Relaxed structures: Fm-3m NaCl(100) on Fm-3m YN(100)

4 cells of NaCl(100) on 5 of YN(100), with [01-1] along [01-3]; the film is strained by −1.6% and −1.6% in the plane and +0.9% along its normal. The learned potential PET-MAD placed the film on the substrate, for up to three pairs of terminations. DFT then relaxed up to 6 Å on each side of the interface, with the rest of the substrate held and the rest of the film rigid, and the same atoms of each slab alone.

The interface (28 Cl, 50 N, 28 Na and 50 Y atoms), relaxed in r2SCAN+rVV10:
156
Lattice="3.4554 6.9108 0 -6.9108 3.4554 0 0 0 56" pbc="T T F"
Y -1.728 1.726 7.022
Y -5.183 5.181 7.022
Y -1.728 5.181 7.022
Y 1.728 5.181 7.022
Y -1.728 8.636 7.022
N -3.46 3.452 7.06
N -0.005 3.452 7.06
N -3.46 6.907 7.06
N -0.005 6.907 7.06
N 3.451 6.907 7.06
N -1.733 1.727 9.387
Y -6.907 3.456 9.404
Y -3.452 3.456 9.404
Y 0.003 3.456 9.404
N -5.188 5.182 9.387
N -1.733 5.182 9.387
N 1.723 5.182 9.387
Y -3.452 6.911 9.404
Y 0.003 6.911 9.404
N -1.733 8.638 9.387
N 0 0 11.857
Y -1.728 1.728 11.857
N -3.455 3.455 11.857
N 0 3.455 11.857
Y -5.183 5.183 11.857
Y -1.728 5.183 11.857
Y 1.728 5.183 11.857
N -3.455 6.911 11.857
N 0 6.911 11.857
Y -1.728 8.639 11.857
Y 0 0 14.3
N -1.728 1.728 14.3
Y -3.455 3.455 14.3
Y 0 3.455 14.3
N -5.183 5.183 14.3
N -1.728 5.183 14.3
N 1.728 5.183 14.3
Y -3.455 6.911 14.3
Y 0 6.911 14.3
N -1.728 8.639 14.3
N 0 0 16.744
Y -1.728 1.728 16.744
N -3.455 3.455 16.744
N 0 3.455 16.744
Y -5.183 5.183 16.744
Y -1.728 5.183 16.744
Y 1.728 5.183 16.744
N -3.455 6.911 16.744
N 0 6.911 16.744
Y -1.728 8.639 16.744
Y 0 0 19.187
N -1.728 1.728 19.187
Y -3.455 3.455 19.187
Y 0 3.455 19.187
N -5.183 5.183 19.187
N -1.728 5.183 19.187
N 1.728 5.183 19.187
Y -3.455 6.911 19.187
Y 0 6.911 19.187
N -1.728 8.639 19.187
N 0 0 21.63
Y -1.728 1.728 21.63
N -3.455 3.455 21.63
N 0 3.455 21.63
Y -5.183 5.183 21.63
Y -1.728 5.183 21.63
Y 1.728 5.183 21.63
N -3.455 6.911 21.63
N 0 6.911 21.63
Y -1.728 8.639 21.63
Y 0 0 24.074
N -1.728 1.728 24.074
Y -3.455 3.455 24.074
Y 0 3.455 24.074
N -5.183 5.183 24.074
N -1.728 5.183 24.074
N 1.728 5.183 24.074
Y -3.455 6.911 24.074
Y 0 6.911 24.074
N -1.728 8.639 24.074
Y -1.736 1.718 26.512
N -3.458 3.442 26.541
N -6.896 3.451 26.54
N 0 3.456 26.532
Y -5.173 5.175 26.512
Y -1.736 5.193 26.514
Y 1.738 5.191 26.514
N -3.451 6.924 26.54
N -0.013 6.913 26.54
Y -1.728 8.636 26.536
N -1.701 1.7 28.84
Y -0.001 3.455 28.836
N -5.159 5.207 28.841
N -1.756 5.159 28.844
N 1.707 5.209 28.845
Y 0.012 0.032 28.916
Y -3.423 3.446 28.913
Y -3.488 6.918 28.923
Y -0.004 6.878 28.919
N -1.722 8.636 28.971
Na -1.68 8.609 31.729
Cl -2.577 2.635 32.123
Cl -6.075 4.242 32.114
Cl -0.725 6.051 32.108
Cl -4.224 7.651 32.1
Na -3.385 5.148 32.217
Na 1.781 6.87 32.218
Na 0.059 3.412 32.326
Na -2.563 2.546 34.931
Na -5.982 4.248 34.93
Na -0.809 6.038 34.93
Na -4.229 7.739 34.93
Cl -1.67 8.598 34.934
Cl 0.061 3.416 34.996
Cl -3.396 5.145 34.971
Cl 1.787 6.869 34.971
Cl -2.531 2.551 37.757
Na 0.06 3.415 37.757
Cl -5.987 4.279 37.757
Na -3.395 5.143 37.757
Cl -0.804 6.007 37.757
Na 1.788 6.871 37.757
Cl -4.259 7.734 37.757
Na -1.667 8.598 37.757
Na -2.531 2.551 40.556
Cl 0.06 3.415 40.556
Na -5.987 4.279 40.556
Cl -3.395 5.143 40.556
Na -0.804 6.007 40.556
Cl 1.788 6.871 40.556
Na -4.259 7.734 40.556
Cl -1.667 8.598 40.556
Cl -2.531 2.551 43.355
Na 0.06 3.415 43.355
Cl -5.987 4.279 43.355
Na -3.395 5.143 43.355
Cl -0.804 6.007 43.355
Na 1.788 6.871 43.355
Cl -4.259 7.734 43.355
Na -1.667 8.598 43.355
Cl 0.064 3.418 46.14
Cl -3.392 5.145 46.14
Cl 1.792 6.873 46.14
Cl -1.664 8.601 46.14
Na -2.521 2.558 46.171
Na -5.977 4.286 46.171
Na -0.794 6.014 46.171
Na -4.249 7.742 46.171
Na 0.062 3.418 48.895
Na -3.393 5.146 48.895
Na 1.79 6.874 48.895
Na -1.665 8.601 48.895
Cl -2.529 2.553 49.007
Cl -5.985 4.281 49.007
Cl -0.802 6.008 49.007
Cl -4.257 7.736 49.007

The strained slab of Fm-3m NaCl(100) alone (28 Cl and 28 Na atoms), relaxed in r2SCAN+rVV10:
56
Lattice="3.4554 6.9108 0 -6.9108 3.4554 0 0 0 30.24" pbc="T T F"
Cl -2.522 2.544 6.674
Cl -5.974 4.276 6.673
Cl -0.799 6.002 6.673
Cl -4.252 7.734 6.674
Na 0.069 3.412 6.784
Na -3.386 5.14 6.79
Na 1.796 6.867 6.788
Na -1.66 8.595 6.783
Na -2.527 2.546 9.496
Cl 0.067 3.41 9.532
Na -5.979 4.273 9.493
Cl -3.388 5.138 9.535
Na -0.796 6.005 9.495
Cl 1.795 6.866 9.534
Na -4.25 7.731 9.497
Cl -1.661 8.594 9.529
Cl -2.525 2.546 12.317
Na 0.067 3.41 12.317
Cl -5.98 4.274 12.317
Na -3.389 5.138 12.317
Cl -0.797 6.001 12.317
Na 1.794 6.865 12.317
Cl -4.253 7.729 12.317
Na -1.661 8.593 12.317
Na -2.525 2.546 15.116
Cl 0.067 3.41 15.116
Na -5.98 4.274 15.116
Cl -3.389 5.138 15.116
Na -0.797 6.001 15.116
Cl 1.794 6.865 15.116
Na -4.253 7.729 15.116
Cl -1.661 8.593 15.116
Cl -2.525 2.546 17.915
Na 0.067 3.41 17.915
Cl -5.98 4.274 17.915
Na -3.389 5.138 17.915
Cl -0.797 6.001 17.915
Na 1.794 6.865 17.915
Cl -4.253 7.729 17.915
Na -1.661 8.593 17.915
Na -2.515 2.553 20.731
Cl 0.07 3.412 20.7
Na -5.97 4.281 20.731
Cl -3.385 5.14 20.7
Na -0.787 6.008 20.731
Cl 1.798 6.868 20.7
Na -4.243 7.736 20.731
Cl -1.657 8.595 20.7
Na 0.069 3.413 23.455
Na -3.386 5.141 23.455
Na 1.797 6.868 23.455
Na -1.659 8.596 23.455
Cl -2.523 2.547 23.567
Cl -5.978 4.275 23.567
Cl -0.795 6.003 23.567
Cl -4.25 7.731 23.567
